Relaxed surfaces of CuInSe2 (I-42d)

Miller indices refer to the conventional cell with roughly a = 5.8 Å, c = 11.7 Å. A slab's termination, or an adsorbate's site, needn't be the most stable one. Unless it was free, the lattice is the bulk crystal's, which may come from another functional.

A (110) slab (6 Cu, 6 In and 12 Se atoms), relaxed in r2SCAN:
24
Lattice="7.1338 0 0 -2.4122 6.7136 0 0 0 24.8433" pbc="T T F"
Se 2.209 5.715 7.046
Se 0.05 2.582 7.201
In 6.699 0.13 7.866
Cu 2.098 3.561 7.909
Cu 1.418 6.589 9.116
Se 3.582 2.34 9.278
In -1.15 3.407 9.352
Se -1.001 6.002 9.468
Se 2.48 5.921 11.23
In 2.422 3.3 11.43
Cu -2.354 6.712 11.356
Se -0.044 2.42 11.529
Se -1.25 5.777 13.314
In 1.216 6.657 13.413
Cu -1.148 3.356 13.488
Se 3.686 2.564 13.613
Se 0.205 2.645 15.376
In 0.056 0.05 15.491
Se 2.376 5.697 15.565
Cu 2.625 3.232 15.727
Cu 3.304 0.205 16.935
In 5.493 3.487 16.977
Se -1.156 5.939 17.642
Se 3.415 2.359 17.797

A (101) slab (6 Cu, 6 In and 12 Se atoms), relaxed in r2SCAN with the first 10 atoms held:
24
Lattice="5.8037 0 0 -2.9018 6.5169 0 0 0 29.4344" pbc="T T F"
Se 1.451 5.808 11.871
Cu 2.902 3.933 12.367
Se 1.623 1.98 13.016
Cu 2.902 0.028 13.666
Se -1.451 4.669 14.161
In 0 2.64 14.965
Se 4.18 0.688 15.614
In 2.902 5.253 16.264
Se 1.451 3.224 17.068
Cu 2.902 1.348 17.563
Se 1.297 4.502 7.473
Cu 2.899 5.918 8.171
Cu 2.603 3.182 8.843
Se 1.572 0.829 8.989
In 0.129 5.224 9.658
Se 4.263 3.319 10.46
In 0.02 1.286 11.064
Se -1.298 5.911 18.218
Cu 0.096 4.039 18.926
Se 4.459 2.08 19.281
In 2.889 6.484 20.228
In 2.484 2.488 20.855
Se 1.193 4.674 20.964
Se 1.464 0.646 22.207

A (102) slab (10 Cu, 10 In and 20 Se atoms), relaxed in r2SCAN:
40
Lattice="5.8037 0 0 0 16.4599 0 0 0 22.8142" pbc="T T F"
Se 1.565 8.175 7.08
Se 1.359 12.099 7.063
Se 1.353 16.353 7.11
Se 1.488 4.158 7.195
Cu 2.499 6.179 7.84
Cu 2.524 10.203 7.799
In 2.5 14.147 7.892
In 2.535 1.961 8.026
Se 4.486 10.461 9.14
In 0.156 8.279 9.179
Cu 0.318 12.358 9.2
Cu 0.208 16.365 9.247
In 0.037 4.263 9.368
Se 4.235 6.269 9.436
Se 4.598 14.359 9.387
Se 4.596 1.908 9.518
Se 1.505 0.061 11.305
Cu 2.938 2.017 11.296
In 3.055 10.303 11.278
Se 1.706 4.126 11.407
Se 1.4 12.356 11.407
Cu 2.938 6.235 11.519
Se 1.505 8.191 11.509
In 3.055 14.409 11.536
Se 4.596 6.344 13.296
Se 4.235 1.983 13.378
In 0.037 3.989 13.446
Se 4.598 10.353 13.428
Cu 0.208 8.348 13.567
Cu 0.318 12.354 13.614
In 0.156 16.433 13.635
Se 4.486 14.251 13.675
In 2.535 6.291 14.788
In 2.5 10.565 14.922
Cu 2.499 2.074 14.974
Cu 2.524 14.509 15.015
Se 1.488 4.095 15.619
Se 1.565 0.077 15.734
Se 1.353 8.359 15.704
Se 1.359 12.613 15.751

A (111) slab (12 Cu, 12 In and 24 Se atoms), relaxed in r2SCAN with the first 19 atoms held:
48
Lattice="8.2077 0 0 -4.1038 12.3709 0 0 0 25.5853" pbc="T T F"
Cu 2.052 2.072 10.672
In 6.156 2.072 10.672
Se 1.93 9.674 11.041
Se -1.93 9.593 11.271
Cu 0 11.009 11.64
In 4.104 11.009 11.64
Se 4.226 6.241 12.009
Se -0.122 6.16 12.239
Cu -2.052 7.576 12.608
In 2.052 7.576 12.608
Se 1.93 2.808 12.977
Se 6.278 2.727 13.207
Cu 0 4.143 13.576
In 4.104 4.143 13.576
Se 0.122 11.745 13.945
Se 3.982 11.665 14.175
In 2.052 0.71 14.544
Cu 6.156 0.71 14.544
Se -2.174 8.312 14.913
Se 2.264 10.732 7.215
Se -2.149 10.8 7.241
Se 0.089 7.504 8.187
In 0.107 11.548 8.199
Cu 4.116 11.664 8.248
Se 3.871 7.318 8.334
Cu 2.065 8.829 8.684
In -2.186 8.631 8.766
Se 6.025 4.125 9.125
Se 2.162 3.954 9.217
In 0.07 5.369 9.666
Cu 4 5.374 9.692
Se 0.134 0.74 10.095
Se 3.981 0.653 10.331
Se 2.263 8.297 15.134
In 0.013 9.631 15.512
Cu 4.166 9.786 15.747
In -1.801 5.963 15.84
Cu 2.133 6.066 15.822
Se 0.32 4.629 15.994
Se 4.108 4.751 16.172
Cu 4.261 2.419 16.776
Se 6.394 1.527 16.851
Se 2.205 1.376 17.049
Cu -1.918 11.485 17.69
In 2.323 11.489 17.666
Se 0.074 10.234 18.033
Se 4.417 10.146 18.085
In 0.196 2.927 18.448
